Relaxed structures from a DFT study of an adlayer of atomic P on Mo/Si-terminated tetragonal MoSi2(110)

They can include metastable forms and reference structures, such as a clean host or a free molecule. Learned potentials proposed many of the starting structures, and made any amorphous part.

A slab (Mo28P18Si56), relaxed in rev-vdW-DF2 with the first 42 atoms held:
102
Lattice="12.0174 0 0 -6.0044 10.4182 0 0 0 22.5" pbc="T T F"
Si 10.746 0.245 6
Mo 8.155 0.744 6
Si 5.564 1.243 6
Si 3.021 1.733 6
Mo 0.43 2.232 6
Si 9.857 2.732 6
Si 7.314 3.222 6
Mo 4.723 3.721 6
Si 2.132 4.22 6
Si -0.411 4.71 6
Mo -3.002 5.209 6
Si 6.424 5.708 6
Si 3.881 6.198 6
Mo 1.29 6.697 6
Si -1.301 7.197 6
Si -3.844 7.686 6
Mo 5.583 8.186 6
Si 2.992 8.685 6
Si 0.449 9.175 6
Mo -2.142 9.674 6
Si -4.733 10.173 6
Mo 0 0 8.274
Si 9.426 0.499 8.274
Si 6.884 0.989 8.274
Mo 4.293 1.488 8.274
Si 1.702 1.988 8.274
Si -0.841 2.477 8.274
Mo 8.585 2.977 8.274
Si 5.994 3.476 8.274
Si 3.451 3.966 8.274
Mo 0.86 4.465 8.274
Si -1.731 4.964 8.274
Si 7.744 5.454 8.274
Mo 5.153 5.953 8.274
Si 2.562 6.452 8.274
Si 0.019 6.942 8.274
Mo -2.572 7.441 8.274
Si 6.854 7.941 8.274
Si 4.312 8.431 8.274
Mo 1.721 8.93 8.274
Si -0.871 9.429 8.274
Si -3.413 9.919 8.274
Si 10.758 0.233 10.537
Si 3.019 1.725 10.536
Si 9.867 2.741 10.529
Si 7.305 3.22 10.529
Si 2.141 4.213 10.539
Si -0.376 4.709 10.522
Si 6.413 5.708 10.515
Si 3.867 6.207 10.522
Mo 1.28 6.72 10.55
Si -1.308 7.187 10.521
Mo 5.603 8.18 10.501
Si 2.992 8.688 10.512
Si 0.463 9.179 10.524
Si -4.733 10.164 10.521
Mo 8.147 0.746 10.586
Si 5.541 1.244 10.562
Mo 0.439 2.202 10.578
Mo 4.709 3.717 10.6
Mo -3 5.227 10.562
Si -3.835 7.676 10.556
Mo -2.137 9.649 10.594
Mo 0.84 4.528 12.748
Si -1.639 4.896 12.682
Si 4.296 8.457 12.668
Si 9.469 0.548 12.792
Si 6.834 1.104 12.838
Si 1.777 2.085 12.836
Mo 8.635 3.034 12.764
Si 7.665 5.47 12.762
Mo 5.106 6.051 12.77
Si 2.563 6.456 12.795
Si -0.018 7.024 12.79
Si 6.83 7.923 12.796
Mo 1.772 8.938 12.827
Si -0.763 9.457 12.778
Si -3.459 9.909 12.759
Mo 4.301 1.446 12.88
Si -0.851 2.497 12.868
Si 6.029 3.533 12.863
Si 3.392 4.003 12.907
Mo -2.621 7.412 12.92
Mo 5.978 10.337 12.865
P 0.414 1.768 14.647
P 8.016 0.673 14.713
P 4.747 3.407 14.77
P 0.885 6.376 14.775
P -2.149 5.647 14.876
P 3.318 8.471 14.853
P -1.637 8.898 14.923
P 3.139 0.405 15.013
P 8.094 4.278 15.023
P 6.655 8.973 15.04
P 3.91 6.336 15.14
P 6.049 6.736 15.079
P 9.347 2.513 15.159
P -0.134 4.529 15.182
P 4.955 10.299 15.177
P 5.103 1.301 15.304
P 1.34 9.032 15.438
P -3.12 7.474 15.543

A slab (Mo28P18Si56), relaxed in rev-vdW-DF2 with the first 42 atoms held:
102
Lattice="12.0174 0 0 -6.0044 10.4182 0 0 0 22.5" pbc="T T F"
Si 10.746 0.245 6
Mo 8.155 0.744 6
Si 5.564 1.243 6
Si 3.021 1.733 6
Mo 0.43 2.232 6
Si 9.857 2.732 6
Si 7.314 3.222 6
Mo 4.723 3.721 6
Si 2.132 4.22 6
Si -0.411 4.71 6
Mo -3.002 5.209 6
Si 6.424 5.708 6
Si 3.881 6.198 6
Mo 1.29 6.697 6
Si -1.301 7.197 6
Si -3.844 7.686 6
Mo 5.583 8.186 6
Si 2.992 8.685 6
Si 0.449 9.175 6
Mo -2.142 9.674 6
Si -4.733 10.173 6
Mo 0 0 8.274
Si 9.426 0.499 8.274
Si 6.884 0.989 8.274
Mo 4.293 1.488 8.274
Si 1.702 1.988 8.274
Si -0.841 2.477 8.274
Mo 8.585 2.977 8.274
Si 5.994 3.476 8.274
Si 3.451 3.966 8.274
Mo 0.86 4.465 8.274
Si -1.731 4.964 8.274
Si 7.744 5.454 8.274
Mo 5.153 5.953 8.274
Si 2.562 6.452 8.274
Si 0.019 6.942 8.274
Mo -2.572 7.441 8.274
Si 6.854 7.941 8.274
Si 4.312 8.431 8.274
Mo 1.721 8.93 8.274
Si -0.871 9.429 8.274
Si -3.413 9.919 8.274
Si 10.745 0.244 10.543
Si 3.03 1.728 10.494
Si 7.313 3.223 10.532
Si 2.138 4.218 10.533
Si -0.399 4.694 10.518
Si 6.419 5.717 10.519
Si 3.873 6.203 10.536
Mo 1.28 6.719 10.549
Si -1.312 7.198 10.494
Mo 5.592 8.198 10.526
Si 2.973 8.677 10.538
Si 0.463 9.171 10.524
Si -4.74 10.164 10.525
Mo 8.143 0.746 10.609
Si 5.562 1.244 10.563
Mo 0.423 2.19 10.572
Si 9.844 2.745 10.554
Mo 4.73 3.714 10.575
Mo -2.994 5.224 10.566
Si -3.845 7.679 10.553
Mo -2.144 9.66 10.579
Si 1.824 2.006 12.745
Mo 0.893 4.42 12.711
Si -0.065 6.867 12.679
Si 4.277 8.443 12.679
Si -0.795 9.435 12.749
Si 9.447 0.494 12.838
Si -0.888 2.501 12.828
Mo 8.616 3.038 12.848
Si 3.455 3.947 12.81
Si -1.642 4.927 12.779
Si 7.681 5.482 12.75
Mo 5.117 6.045 12.772
Si 6.841 7.961 12.844
Si -3.45 9.921 12.758
Mo 11.963 0.001 12.911
Si 6.84 1.019 12.878
Mo 4.331 1.452 12.851
Si 6.045 3.536 12.88
Si 2.579 6.363 12.892
Mo -2.63 7.44 12.865
Mo 1.718 8.817 12.924
P 0.558 2.163 14.569
P 8.27 1.13 14.718
P 4.737 3.4 14.772
P 1.612 5.357 14.914
P -2.1 5.688 14.94
P 0.529 7.285 14.855
P 3.345 8.452 14.888
P -1.626 8.877 14.869
P 3.208 0.436 15.005
P 6.207 6.855 14.987
P 8.057 4.378 15.055
P 4.039 6.229 15.124
P 6.652 9.11 15.072
P 5.188 1.29 15.244
P 9.544 2.819 15.245
P 4.816 10.202 15.232
P -3.202 7.493 15.379
P 1.397 9.197 15.497

A slab (Mo28P19Si56), relaxed in rev-vdW-DF2 with the first 42 atoms held:
103
Lattice="12.0174 0 0 -6.0044 10.4182 0 0 0 22.5" pbc="T T F"
Si 10.746 0.245 6
Mo 8.155 0.744 6
Si 5.564 1.243 6
Si 3.021 1.733 6
Mo 0.43 2.232 6
Si 9.857 2.732 6
Si 7.314 3.222 6
Mo 4.723 3.721 6
Si 2.132 4.22 6
Si -0.411 4.71 6
Mo -3.002 5.209 6
Si 6.424 5.708 6
Si 3.881 6.198 6
Mo 1.29 6.697 6
Si -1.301 7.197 6
Si -3.844 7.686 6
Mo 5.583 8.186 6
Si 2.992 8.685 6
Si 0.449 9.175 6
Mo -2.142 9.674 6
Si -4.733 10.173 6
Mo 0 0 8.274
Si 9.426 0.499 8.274
Si 6.884 0.989 8.274
Mo 4.293 1.488 8.274
Si 1.702 1.988 8.274
Si -0.841 2.477 8.274
Mo 8.585 2.977 8.274
Si 5.994 3.476 8.274
Si 3.451 3.966 8.274
Mo 0.86 4.465 8.274
Si -1.731 4.964 8.274
Si 7.744 5.454 8.274
Mo 5.153 5.953 8.274
Si 2.562 6.452 8.274
Si 0.019 6.942 8.274
Mo -2.572 7.441 8.274
Si 6.854 7.941 8.274
Si 4.312 8.431 8.274
Mo 1.721 8.93 8.274
Si -0.871 9.429 8.274
Si -3.413 9.919 8.274
Si 10.745 0.244 10.53
Si 5.533 1.242 10.508
Si 3.003 1.703 10.541
Si 9.853 2.746 10.533
Si 7.335 3.224 10.516
Si 2.129 4.214 10.529
Mo 9.008 5.201 10.548
Si 3.894 6.185 10.495
Mo 1.305 6.694 10.535
Si -1.314 7.194 10.533
Si 2.99 8.689 10.539
Si 0.439 9.171 10.535
Mo -2.135 9.677 10.511
Mo 8.154 0.771 10.58
Mo 0.431 2.256 10.551
Mo 4.72 3.692 10.564
Si -0.411 4.728 10.566
Si 6.433 5.707 10.572
Si -3.844 7.705 10.56
Mo 5.576 8.16 10.559
Si -4.714 10.169 10.577
Mo 11.985 0.044 12.7
Si 6.762 0.936 12.699
Si 6.097 3.51 12.72
Si 2.674 6.528 12.721
Si -0.009 6.982 12.745
Si 9.518 0.535 12.846
Si 1.744 1.987 12.803
Si -0.874 2.586 12.752
Si 3.385 3.981 12.754
Mo 0.92 4.555 12.769
Si 7.785 5.478 12.849
Mo 5.174 5.882 12.83
Mo -2.572 7.44 12.776
Si 6.915 7.998 12.844
Si 4.283 8.446 12.796
Mo 1.666 8.938 12.777
Si -0.93 9.474 12.765
Mo 4.224 1.483 12.893
Mo 8.614 3.012 12.93
Si -1.669 5.021 12.951
Si -3.537 9.89 13.208
P 0.303 1.863 14.599
P 7.614 1.311 14.728
P 5.15 2.972 14.709
P 1.611 6.245 14.741
P 5.537 7.841 14.693
P 2.942 9.987 14.822
P -1.502 8.433 14.938
P 4.037 4.908 15.014
P 0.771 8.239 15.073
P -1.294 4.976 15.198
P 6.023 5.795 15.238
P 4.985 0.865 15.286
P 2.884 1.466 15.306
P 9.926 2.93 15.257
P -2.879 6.8 15.294
P 5.931 10.235 15.256
P 7.778 3.386 15.361
P 0.853 4.366 15.452
P -3.897 9.835 15.586

A slab (Mo28P19Si56), relaxed in rev-vdW-DF2 with the first 42 atoms held:
103
Lattice="12.0174 0 0 -6.0044 10.4182 0 0 0 22.5" pbc="T T F"
Si 10.746 0.245 6
Mo 8.155 0.744 6
Si 5.564 1.243 6
Si 3.021 1.733 6
Mo 0.43 2.232 6
Si 9.857 2.732 6
Si 7.314 3.222 6
Mo 4.723 3.721 6
Si 2.132 4.22 6
Si -0.411 4.71 6
Mo -3.002 5.209 6
Si 6.424 5.708 6
Si 3.881 6.198 6
Mo 1.29 6.697 6
Si -1.301 7.197 6
Si -3.844 7.686 6
Mo 5.583 8.186 6
Si 2.992 8.685 6
Si 0.449 9.175 6
Mo -2.142 9.674 6
Si -4.733 10.173 6
Mo 0 0 8.274
Si 9.426 0.499 8.274
Si 6.884 0.989 8.274
Mo 4.293 1.488 8.274
Si 1.702 1.988 8.274
Si -0.841 2.477 8.274
Mo 8.585 2.977 8.274
Si 5.994 3.476 8.274
Si 3.451 3.966 8.274
Mo 0.86 4.465 8.274
Si -1.731 4.964 8.274
Si 7.744 5.454 8.274
Mo 5.153 5.953 8.274
Si 2.562 6.452 8.274
Si 0.019 6.942 8.274
Mo -2.572 7.441 8.274
Si 6.854 7.941 8.274
Si 4.312 8.431 8.274
Mo 1.721 8.93 8.274
Si -0.871 9.429 8.274
Si -3.413 9.919 8.274
Si 10.754 0.234 10.511
Si 5.569 1.245 10.544
Si 3.022 1.724 10.501
Si 9.85 2.733 10.51
Si -0.416 4.707 10.52
Si 6.42 5.739 10.542
Si 3.881 6.207 10.512
Si -1.321 7.215 10.522
Mo 5.566 8.19 10.497
Mo -2.13 9.687 10.545
Si -4.73 10.123 10.527
Mo 8.164 0.754 10.56
Mo 0.426 2.24 10.56
Si 7.319 3.215 10.551
Mo 4.714 3.721 10.555
Si 2.114 4.213 10.551
Mo 8.996 5.182 10.571
Mo 1.278 6.69 10.601
Si -3.857 7.694 10.602
Si 2.984 8.685 10.578
Si 0.448 9.185 10.564
Mo 4.323 1.547 12.745
Si -0.887 2.416 12.72
Si -1.712 5.003 12.72
Mo 5.113 5.96 12.732
Mo 6.01 10.375 12.733
Si 9.517 0.486 12.755
Si 6.844 0.999 12.785
Si 1.771 1.954 12.757
Si 6.056 3.46 12.822
Si 3.401 3.956 12.782
Si 7.614 5.45 12.817
Si 2.63 6.333 12.774
Si -0.063 7.055 12.757
Mo -2.555 7.428 12.763
Si 4.348 8.411 12.786
Si -3.409 9.997 12.762
Mo 8.592 2.927 12.9
Mo 0.82 4.388 12.909
Mo 1.788 8.967 12.91
Si 6.833 7.937 13.086
Si -0.849 9.411 13.13
P -3.49 6.177 14.726
P 1.807 7.122 14.684
P -3.041 8.991 14.716
P 5.266 4.379 14.845
P 1.155 0.978 14.896
P -0.15 2.82 14.908
P -2.353 4.292 14.907
P -0.096 5.905 14.925
P 5.329 1.198 15.036
P 9.203 1.337 14.993
P 3.707 2.644 15.06
P 3.248 8.647 15.13
P 5.036 6.497 15.196
P 5.645 9.863 15.199
P 1.653 10.145 15.193
P 7.924 3.047 15.374
P 1.364 4.327 15.403
P 7.023 7.96 15.561
P -1.071 9.467 15.553

A slab (Mo28P19Si56), relaxed in rev-vdW-DF2 with the first 42 atoms held:
103
Lattice="12.0174 0 0 -6.0044 10.4182 0 0 0 22.5" pbc="T T F"
Si 10.746 0.245 6
Mo 8.155 0.744 6
Si 5.564 1.243 6
Si 3.021 1.733 6
Mo 0.43 2.232 6
Si 9.857 2.732 6
Si 7.314 3.222 6
Mo 4.723 3.721 6
Si 2.132 4.22 6
Si -0.411 4.71 6
Mo -3.002 5.209 6
Si 6.424 5.708 6
Si 3.881 6.198 6
Mo 1.29 6.697 6
Si -1.301 7.197 6
Si -3.844 7.686 6
Mo 5.583 8.186 6
Si 2.992 8.685 6
Si 0.449 9.175 6
Mo -2.142 9.674 6
Si -4.733 10.173 6
Mo 0 0 8.274
Si 9.426 0.499 8.274
Si 6.884 0.989 8.274
Mo 4.293 1.488 8.274
Si 1.702 1.988 8.274
Si -0.841 2.477 8.274
Mo 8.585 2.977 8.274
Si 5.994 3.476 8.274
Si 3.451 3.966 8.274
Mo 0.86 4.465 8.274
Si -1.731 4.964 8.274
Si 7.744 5.454 8.274
Mo 5.153 5.953 8.274
Si 2.562 6.452 8.274
Si 0.019 6.942 8.274
Mo -2.572 7.441 8.274
Si 6.854 7.941 8.274
Si 4.312 8.431 8.274
Mo 1.721 8.93 8.274
Si -0.871 9.429 8.274
Si -3.413 9.919 8.274
Si 10.722 0.26 10.521
Mo 8.148 0.735 10.537
Si 3.036 1.741 10.524
Mo 0.419 2.252 10.49
Si 9.85 2.738 10.522
Si 2.126 4.234 10.547
Si -0.403 4.733 10.535
Si 6.424 5.704 10.546
Mo 1.296 6.691 10.515
Si -3.815 7.682 10.484
Mo 5.593 8.185 10.515
Si 2.981 8.669 10.509
Si 0.474 9.164 10.539
Si -4.747 10.173 10.5
Si 5.572 1.238 10.617
Si 7.314 3.195 10.558
Mo 4.732 3.713 10.585
Mo -3.001 5.213 10.578
Si 3.862 6.204 10.59
Si -1.267 7.192 10.598
Mo -2.135 9.692 10.572
Mo 12.01 0.002 12.689
Si 1.679 1.961 12.668
Si 6.957 7.867 12.655
Si 4.222 8.439 12.694
Si -0.761 9.284 12.728
Si -3.499 9.933 12.697
Si 9.415 0.47 12.801
Si -0.891 2.453 12.758
Mo 8.566 2.934 12.787
Si 6.062 3.434 12.842
Si 3.407 4.027 12.803
Mo 0.881 4.387 12.799
Si -1.652 4.939 12.803
Si 7.692 5.454 12.83
Mo 5.198 6.04 12.772
Mo -2.56 7.458 12.823
Mo 1.746 8.929 12.799
Mo 4.162 1.434 12.93
Si 6.862 0.962 13.145
Si 2.571 6.452 13.152
Si 0.098 6.846 13.308
P 5.705 8.369 14.448
P 4.817 4.168 14.643
P -2.917 5.351 14.685
P -1.581 10.075 14.749
P 0.36 1.039 14.935
P 2.524 1.928 14.913
P -3.473 8.875 14.883
P 9.295 1.64 15.014
P -0.278 3.287 14.979
P 1.789 4.04 15.153
P 3.034 8.802 15.176
P 0.864 9.024 15.207
P 7.904 3.278 15.271
P -2.048 7.259 15.32
P 7.12 1.089 15.513
P 4.659 1.679 15.523
P 5.17 6.153 15.455
P 2.962 6.619 15.499
P 0.124 6.949 15.739

A slab (Mo28P19Si56), relaxed in rev-vdW-DF2 with the first 42 atoms held:
103
Lattice="12.0174 0 0 -6.0044 10.4182 0 0 0 22.5" pbc="T T F"
Si 10.746 0.245 6
Mo 8.155 0.744 6
Si 5.564 1.243 6
Si 3.021 1.733 6
Mo 0.43 2.232 6
Si 9.857 2.732 6
Si 7.314 3.222 6
Mo 4.723 3.721 6
Si 2.132 4.22 6
Si -0.411 4.71 6
Mo -3.002 5.209 6
Si 6.424 5.708 6
Si 3.881 6.198 6
Mo 1.29 6.697 6
Si -1.301 7.197 6
Si -3.844 7.686 6
Mo 5.583 8.186 6
Si 2.992 8.685 6
Si 0.449 9.175 6
Mo -2.142 9.674 6
Si -4.733 10.173 6
Mo 0 0 8.274
Si 9.426 0.499 8.274
Si 6.884 0.989 8.274
Mo 4.293 1.488 8.274
Si 1.702 1.988 8.274
Si -0.841 2.477 8.274
Mo 8.585 2.977 8.274
Si 5.994 3.476 8.274
Si 3.451 3.966 8.274
Mo 0.86 4.465 8.274
Si -1.731 4.964 8.274
Si 7.744 5.454 8.274
Mo 5.153 5.953 8.274
Si 2.562 6.452 8.274
Si 0.019 6.942 8.274
Mo -2.572 7.441 8.274
Si 6.854 7.941 8.274
Si 4.312 8.431 8.274
Mo 1.721 8.93 8.274
Si -0.871 9.429 8.274
Si -3.413 9.919 8.274
Si 10.722 0.26 10.519
Mo 8.149 0.738 10.533
Si 3.033 1.74 10.544
Mo 0.429 2.249 10.492
Si 9.857 2.735 10.517
Si 7.311 3.202 10.538
Si -0.401 4.734 10.535
Si 6.42 5.707 10.541
Mo 1.296 6.691 10.517
Si -3.819 7.683 10.485
Mo 5.589 8.178 10.512
Si 2.979 8.67 10.508
Si 0.471 9.164 10.542
Si -4.748 10.174 10.502
Si 5.573 1.235 10.612
Mo 4.732 3.715 10.584
Si 2.124 4.231 10.553
Mo -3.003 5.216 10.571
Si 3.858 6.202 10.588
Si -1.269 7.195 10.601
Mo -2.134 9.691 10.573
Si 1.685 1.951 12.746
Si -0.883 2.451 12.739
Si 6.947 7.881 12.664
Si 4.221 8.433 12.694
Si -0.766 9.286 12.741
Si -3.499 9.938 12.696
Mo 5.998 10.41 12.674
Si 9.409 0.454 12.811
Mo 8.581 2.96 12.761
Si 6.071 3.43 12.823
Si 3.406 4.012 12.807
Mo 0.863 4.379 12.806
Si -1.659 4.973 12.799
Si 7.676 5.457 12.811
Mo 5.182 6.032 12.775
Mo -2.57 7.455 12.827
Mo 1.74 8.922 12.794
Mo 4.185 1.439 12.939
Si 6.909 0.955 13.133
Si 2.554 6.452 13.139
Si 0.089 6.841 13.316
P 5.693 8.356 14.463
P 4.846 4.16 14.651
P -2.977 5.366 14.676
P 9.664 1.901 14.812
P -1.558 10.085 14.763
P 0.417 1.109 14.87
P 2.567 1.876 14.948
P -3.466 8.881 14.9
P -0.197 3.348 15.011
P 1.939 4.026 15.147
P 3 8.833 15.161
P 0.821 9.006 15.214
P 7.98 3.143 15.289
P -2.067 7.249 15.319
P 7.076 1.082 15.507
P 5.116 6.162 15.47
P 2.908 6.637 15.488
P 4.91 1.633 15.569
P 0.11 6.904 15.733

A slab (Mo28P21Si56), relaxed in rev-vdW-DF2 with the first 42 atoms held:
105
Lattice="12.0174 0 0 -6.0044 10.4182 0 0 0 22.5" pbc="T T F"
Si 10.746 0.245 6
Mo 8.155 0.744 6
Si 5.564 1.243 6
Si 3.021 1.733 6
Mo 0.43 2.232 6
Si 9.857 2.732 6
Si 7.314 3.222 6
Mo 4.723 3.721 6
Si 2.132 4.22 6
Si -0.411 4.71 6
Mo -3.002 5.209 6
Si 6.424 5.708 6
Si 3.881 6.198 6
Mo 1.29 6.697 6
Si -1.301 7.197 6
Si -3.844 7.686 6
Mo 5.583 8.186 6
Si 2.992 8.685 6
Si 0.449 9.175 6
Mo -2.142 9.674 6
Si -4.733 10.173 6
Mo 0 0 8.274
Si 9.426 0.499 8.274
Si 6.884 0.989 8.274
Mo 4.293 1.488 8.274
Si 1.702 1.988 8.274
Si -0.841 2.477 8.274
Mo 8.585 2.977 8.274
Si 5.994 3.476 8.274
Si 3.451 3.966 8.274
Mo 0.86 4.465 8.274
Si -1.731 4.964 8.274
Si 7.744 5.454 8.274
Mo 5.153 5.953 8.274
Si 2.562 6.452 8.274
Si 0.019 6.942 8.274
Mo -2.572 7.441 8.274
Si 6.854 7.941 8.274
Si 4.312 8.431 8.274
Mo 1.721 8.93 8.274
Si -0.871 9.429 8.274
Si -3.413 9.919 8.274
Si 10.754 0.247 10.525
Si 3.028 1.722 10.549
Si 9.837 2.737 10.542
Si 7.303 3.214 10.523
Si -0.4 4.724 10.518
Mo 9.014 5.189 10.53
Si 6.423 5.698 10.497
Si 3.852 6.2 10.541
Mo 1.279 6.707 10.517
Si -1.298 7.181 10.523
Si -3.843 7.663 10.52
Mo 5.596 8.213 10.539
Si 2.994 8.671 10.523
Si 0.458 9.18 10.528
Si -4.725 10.168 10.541
Mo 8.156 0.765 10.595
Si 5.549 1.233 10.576
Mo 0.416 2.253 10.57
Mo 4.708 3.69 10.572
Si 2.117 4.256 10.561
Mo -2.131 9.663 10.578
Mo 5.165 5.915 12.648
Si -1.745 4.9 12.738
Si 7.678 5.419 12.73
Si 0.094 6.995 12.735
Si 4.267 8.35 12.742
Si 9.47 0.406 12.826
Si 6.842 0.934 12.82
Si 1.723 1.936 12.777
Si -0.876 2.429 12.786
Si 6.004 3.439 12.824
Si 3.379 3.986 12.793
Mo -2.615 7.351 12.774
Si 6.893 7.824 12.79
Mo 1.758 8.931 12.793
Si -0.822 9.299 12.842
Si -3.446 9.793 12.805
Mo -5.994 10.414 12.826
Mo 4.227 1.371 12.95
Mo 0.871 4.494 12.882
Mo 8.545 2.987 12.95
Si 2.653 6.473 13.21
P 4.757 4.082 14.634
P 5.638 8.554 14.618
P 8.821 1.288 14.848
P 0.334 2.772 14.794
P -1.707 9.895 14.838
P -1.956 5.875 14.853
P 0.223 6.261 14.907
P 2.583 1.849 15.023
P -4.407 10.251 15
P 5.246 6.197 15.063
P 2.968 8.728 15.139
P 11.519 0.245 15.329
P 9.631 3.303 15.288
P 7.505 3.771 15.278
P -3.283 7.566 15.258
P 0.822 9.016 15.262
P 5.112 1.436 15.424
P 1.488 4.525 15.368
P 3.11 6.607 15.726
P 7.266 5.884 16.047
P 7.108 0.662 16.091

A slab (Mo28P21Si56), relaxed in rev-vdW-DF2 with the first 42 atoms held:
105
Lattice="12.0174 0 0 -6.0044 10.4182 0 0 0 22.5" pbc="T T F"
Si 10.746 0.245 6
Mo 8.155 0.744 6
Si 5.564 1.243 6
Si 3.021 1.733 6
Mo 0.43 2.232 6
Si 9.857 2.732 6
Si 7.314 3.222 6
Mo 4.723 3.721 6
Si 2.132 4.22 6
Si -0.411 4.71 6
Mo -3.002 5.209 6
Si 6.424 5.708 6
Si 3.881 6.198 6
Mo 1.29 6.697 6
Si -1.301 7.197 6
Si -3.844 7.686 6
Mo 5.583 8.186 6
Si 2.992 8.685 6
Si 0.449 9.175 6
Mo -2.142 9.674 6
Si -4.733 10.173 6
Mo 0 0 8.274
Si 9.426 0.499 8.274
Si 6.884 0.989 8.274
Mo 4.293 1.488 8.274
Si 1.702 1.988 8.274
Si -0.841 2.477 8.274
Mo 8.585 2.977 8.274
Si 5.994 3.476 8.274
Si 3.451 3.966 8.274
Mo 0.86 4.465 8.274
Si -1.731 4.964 8.274
Si 7.744 5.454 8.274
Mo 5.153 5.953 8.274
Si 2.562 6.452 8.274
Si 0.019 6.942 8.274
Mo -2.572 7.441 8.274
Si 6.854 7.941 8.274
Si 4.312 8.431 8.274
Mo 1.721 8.93 8.274
Si -0.871 9.429 8.274
Si -3.413 9.919 8.274
Si 10.767 0.255 10.532
Si 5.556 1.263 10.506
Mo 0.423 2.229 10.536
Si 7.344 3.233 10.541
Mo 4.734 3.719 10.517
Si 2.123 4.205 10.501
Si -0.411 4.697 10.514
Mo -2.988 5.216 10.543
Si 3.875 6.202 10.511
Mo 1.284 6.71 10.545
Si -1.322 7.189 10.537
Mo 5.585 8.204 10.526
Si 0.449 9.157 10.499
Si -4.741 10.185 10.538
Mo 8.154 0.731 10.554
Si 2.991 1.741 10.579
Si 9.87 2.724 10.6
Si 6.45 5.718 10.552
Si -3.85 7.669 10.586
Si 3.007 8.674 10.56
Mo -2.143 9.664 10.582
Si 6.799 0.773 12.635
Mo 4.308 1.489 12.746
Si 6.059 3.622 12.662
Si 3.382 3.884 12.685
Si -1.709 4.851 12.705
Mo 5.088 5.936 12.7
Si 9.478 0.486 12.761
Mo 8.57 2.974 12.833
Mo 0.89 4.494 12.782
Si 2.596 6.41 12.756
Si 0.004 6.87 12.779
Si 6.814 7.871 12.807
Si -0.869 9.358 12.785
Si -3.475 9.95 12.819
Mo -2.575 7.37 12.898
Si 4.336 8.385 12.856
Mo 1.722 8.889 12.894
Mo 5.996 10.35 12.865
Si -0.763 2.467 13.108
Si 1.672 1.982 13.239
Si 7.642 5.42 13.27
P 6.393 2.156 14.352
P 4.595 4.345 14.729
P -1.988 10.154 14.668
P 8.662 1.276 14.851
P -2.269 5.678 14.885
P 0.671 7.487 14.948
P 2.178 4.475 14.989
P -4.209 7.796 14.973
P 3.255 8.701 14.979
P 10.803 0.073 15.132
P -0.14 4.826 15.112
P 5.011 6.393 15.197
P -5.007 9.998 15.219
P 4.106 1.812 15.328
P 1.198 9.622 15.272
P 8.974 3.316 15.426
P -1.995 7.773 15.393
P -0.873 2.75 15.484
P 1.9 2.196 15.599
P 7.176 5.787 15.687
P 2.625 6.653 15.883

A slab (Mo28P21Si56), relaxed in rev-vdW-DF2 with the first 42 atoms held:
105
Lattice="12.0174 0 0 -6.0044 10.4182 0 0 0 22.5" pbc="T T F"
Si 10.746 0.245 6
Mo 8.155 0.744 6
Si 5.564 1.243 6
Si 3.021 1.733 6
Mo 0.43 2.232 6
Si 9.857 2.732 6
Si 7.314 3.222 6
Mo 4.723 3.721 6
Si 2.132 4.22 6
Si -0.411 4.71 6
Mo -3.002 5.209 6
Si 6.424 5.708 6
Si 3.881 6.198 6
Mo 1.29 6.697 6
Si -1.301 7.197 6
Si -3.844 7.686 6
Mo 5.583 8.186 6
Si 2.992 8.685 6
Si 0.449 9.175 6
Mo -2.142 9.674 6
Si -4.733 10.173 6
Mo 0 0 8.274
Si 9.426 0.499 8.274
Si 6.884 0.989 8.274
Mo 4.293 1.488 8.274
Si 1.702 1.988 8.274
Si -0.841 2.477 8.274
Mo 8.585 2.977 8.274
Si 5.994 3.476 8.274
Si 3.451 3.966 8.274
Mo 0.86 4.465 8.274
Si -1.731 4.964 8.274
Si 7.744 5.454 8.274
Mo 5.153 5.953 8.274
Si 2.562 6.452 8.274
Si 0.019 6.942 8.274
Mo -2.572 7.441 8.274
Si 6.854 7.941 8.274
Si 4.312 8.431 8.274
Mo 1.721 8.93 8.274
Si -0.871 9.429 8.274
Si -3.413 9.919 8.274
Si 10.731 0.246 10.536
Mo 8.156 0.736 10.527
Si 3.035 1.732 10.533
Mo 0.431 2.244 10.535
Si 9.849 2.736 10.51
Si 7.322 3.201 10.528
Si 2.131 4.235 10.511
Si -0.409 4.74 10.546
Si 6.423 5.704 10.547
Mo 1.301 6.699 10.527
Si -3.824 7.674 10.516
Mo 5.59 8.184 10.536
Si 2.99 8.68 10.509
Si 0.468 9.175 10.544
Si -4.746 10.173 10.525
Si 5.576 1.228 10.6
Mo 4.733 3.695 10.568
Mo 9.012 5.191 10.557
Si 3.867 6.204 10.556
Si -1.276 7.188 10.584
Mo -2.133 9.717 10.577
Si 1.696 1.983 12.713
Si -0.904 2.516 12.706
Si 6.101 3.363 12.749
Si 3.41 4.024 12.742
Mo -2.614 7.447 12.717
Si 6.938 7.9 12.72
Si 4.251 8.425 12.727
Mo 11.981 0.03 12.75
Si 9.405 0.486 12.774
Mo 8.592 2.941 12.784
Mo 0.887 4.466 12.8
Si 7.668 5.458 12.823
Mo 5.136 5.944 12.76
Mo 1.745 8.924 12.814
Si -0.788 9.322 12.754
Si -3.523 9.901 12.751
Si -1.685 4.966 12.895
Si 2.508 6.472 12.895
Mo 4.121 1.474 13.005
Si 0 6.926 13.129
Si 6.939 0.95 13.221
P 5.644 8.042 14.535
P 4.899 3.973 14.551
P 0.227 1.865 14.67
P -2.916 5.611 14.745
P -1.675 10.009 14.749
P 2.487 1.927 15.036
P 9.659 2.292 15.042
P 2.222 4.26 15.016
P -3.143 8.378 15.054
P 2.962 8.635 15.088
P 7.741 3.225 15.311
P 0.077 4.441 15.308
P 0.83 8.939 15.251
P 5.194 5.992 15.482
P -0.003 6.784 15.463
P 5.887 10.278 15.454
P 6.948 1.131 15.59
P 4.754 1.521 15.663
P 3.035 6.354 15.877
P 9.741 0.225 16.008
P -1.989 7.023 16.415
